Relaxed structures: HfTi2N

In HfTi2N, every Ti atom was replaced by V, Cr or Zr. Each began in the structure of HfTi2N, and the atoms and the lattice relaxed within its symmetry.

HfTi2N (Cmmm), relaxed in mBEEF (VASP):
{"group": "Cmmm", "cell": {"a": 4.562, "b": 8.409, "c": 3.029}, "sites": [["Hf", "2a", 0, 0, 0], ["N", "2b", 0, 0.5, 0], ["Ti", "4j", 0, 0.3377, 0.5]]}

HfV2N (Cmmm), relaxed in PBEsol (VASP):
{"group": "Cmmm", "cell": {"a": 4.46, "b": 7.921, "c": 2.905}, "sites": [["Hf", "2a", 0, 0, 0], ["N", "2b", 0, 0.5, 0], ["V", "4j", 0, 0.329, 0.5]]}

HfV2N (Cmmm), relaxed in mBEEF (VASP):
{"group": "Cmmm", "cell": {"a": 4.477, "b": 7.95, "c": 2.906}, "sites": [["Hf", "2a", 0, 0, 0], ["N", "2b", 0, 0.5, 0], ["V", "4j", 0, 0.3267, 0.5]]}

HfV2N (Cmmm), relaxed in BLYP (SIESTA):
{"group": "Cmmm", "cell": {"a": 4.555, "b": 8.083, "c": 2.992}, "sites": [["Hf", "2a", 0, 0, 0], ["N", "2b", 0, 0.5, 0], ["V", "4j", 0, 0.3281, 0.5]]}

HfCr2N (Cmmm), relaxed in PBEsol (VASP):
{"group": "Cmmm", "cell": {"a": 4.365, "b": 7.478, "c": 2.946}, "sites": [["Cr", "4j", 0, 0.3295, 0.5], ["Hf", "2a", 0, 0, 0], ["N", "2b", 0, 0.5, 0]]}

HfCr2N (Cmmm), relaxed in mBEEF (VASP):
{"group": "Cmmm", "cell": {"a": 4.326, "b": 7.487, "c": 2.959}, "sites": [["Cr", "4j", 0, 0.3268, 0.5], ["Hf", "2a", 0, 0, 0], ["N", "2b", 0, 0.5, 0]]}

HfCr2N (Cmmm), relaxed in BLYP (SIESTA):
{"group": "Cmmm", "cell": {"a": 4.443, "b": 7.642, "c": 3.037}, "sites": [["Cr", "4j", 0, 0.3282, 0.5], ["Hf", "2a", 0, 0, 0], ["N", "2b", 0, 0.5, 0]]}

HfZr2N (Cmmm), relaxed in PBEsol (VASP):
{"group": "Cmmm", "cell": {"a": 4.661, "b": 9.229, "c": 3.217}, "sites": [["Hf", "2a", 0, 0, 0], ["N", "2b", 0, 0.5, 0], ["Zr", "4j", 0, 0.3392, 0.5]]}

HfZr2N (Cmmm), relaxed in mBEEF (VASP):
{"group": "Cmmm", "cell": {"a": 4.696, "b": 9.253, "c": 3.226}, "sites": [["Hf", "2a", 0, 0, 0], ["N", "2b", 0, 0.5, 0], ["Zr", "4j", 0, 0.3399, 0.5]]}

HfZr2N (Cmmm), relaxed in BLYP (SIESTA):
{"group": "Cmmm", "cell": {"a": 4.818, "b": 9.391, "c": 3.28}, "sites": [["Hf", "2a", 0, 0, 0], ["N", "2b", 0, 0.5, 0], ["Zr", "4j", 0, 0.3379, 0.5]]}

HfV2N (Cmmm), held on the lattice of HfTi2N, spin-polarized, relaxed in r2SCAN (VASP):
{"group": "Cmmm", "cell": {"a": 4.586, "b": 8.47, "c": 3.05}, "sites": [["Hf", "2a", 0, 0, 0], ["N", "2b", 0, 0.5, 0], ["V", "4j", 0, 0.3354, 0.5]]}

HfV2N (Cmmm), held on the lattice of HfTi2N, spin-polarized, relaxed in PBEsol (VASP):
{"group": "Cmmm", "cell": {"a": 4.544, "b": 8.392, "c": 3.029}, "sites": [["Hf", "2a", 0, 0, 0], ["N", "2b", 0, 0.5, 0], ["V", "4j", 0, 0.337, 0.5]]}

HfV2N (Cmmm), held on the lattice of HfTi2N, spin-polarized, relaxed in mBEEF (VASP):
{"group": "Cmmm", "cell": {"a": 4.563, "b": 8.409, "c": 3.029}, "sites": [["Hf", "2a", 0, 0, 0], ["N", "2b", 0, 0.5, 0], ["V", "4j", 0, 0.3324, 0.5]]}

HfV2N (Cmmm), held on the lattice of HfTi2N, spin-polarized, relaxed in BLYP (SIESTA):
{"group": "Cmmm", "cell": {"a": 4.665, "b": 8.562, "c": 3.091}, "sites": [["Hf", "2a", 0, 0, 0], ["N", "2b", 0, 0.5, 0], ["V", "4j", 0, 0.3355, 0.5]]}
